Relaxed structures from a DFT study of these cases:
- bulk tetragonal (P4mm) KNbO3; stress-free
- bulk cubic perovskite SrMoO3; stress-free
- a shorted capacitor of tetragonal (P4mm) KNbO3 (001) between MoO2-ended SrMoO3(001) electrodes; 17 cation planes thick, ending in KO, cubic perovskite SrMoO3 strained to fit the film, abrupt single-domain model

They can include metastable forms, forms that only their symmetry keeps from distorting, and reference structures, such as a clean host or a free molecule. Many lattices were held, and may come from another functional. Learned potentials proposed many of the starting structures, and made any amorphous part.

A periodic stack of film and electrode (9 K, 4 Mo, 8 Nb, 36 O and 3 Sr atoms), relaxed in r2SCAN+rVV10 with its third lattice vector free:
60
Lattice="3.9696 0 0 0 3.9696 0 0 0 48.1298" pbc="T T T"
O 1.985 0 1.846
O 0 1.985 1.846
Nb 1.985 1.985 1.987
O 1.985 1.985 3.862
K 0 0 3.953
O 1.985 0 5.893
O 0 1.985 5.893
Nb 1.985 1.985 6.03
O 1.985 1.985 7.906
K 0 0 7.993
O 1.985 0 9.937
O 0 1.985 9.937
Nb 1.985 1.985 10.073
K 0 0 12.032
O 1.985 1.985 11.95
O 1.985 0 13.981
O 0 1.985 13.981
Nb 1.985 1.985 14.117
O 1.985 1.985 15.994
K 0 0 16.078
O 1.985 0 18.028
O 0 1.985 18.028
Nb 1.985 1.985 18.16
O 1.985 1.985 20.04
K 0 0 20.12
O 1.985 0 22.071
O 0 1.985 22.071
Nb 1.985 1.985 22.198
O 1.985 1.985 24.084
K 0 0 24.153
O 1.985 0 26.113
O 0 1.985 26.113
Nb 1.985 1.985 26.222
O 1.985 1.985 28.124
K 0 0 28.18
O 1.985 0 30.162
O 0 1.985 30.162
Nb 1.985 1.985 30.219
K 0 0 32.185
O 1.985 1.985 32.163
Mo 1.985 1.985 34.149
O 1.985 0 34.222
O 0 1.985 34.222
Sr 0 0 36.065
O 1.985 1.985 36.151
O 1.985 0 38.132
O 0 1.985 38.132
Mo 1.985 1.985 38.121
Sr 0 0 40.106
O 1.985 1.985 40.1
O 1.985 0 42.075
O 0 1.985 42.075
Mo 1.985 1.985 42.088
Sr 0 0 44.15
O 1.985 1.985 44.063
O 1.985 0 45.947
O 0 1.985 45.947
Mo 1.985 1.985 46.078
O 1.985 1.985 47.954
K 0 0 48.051
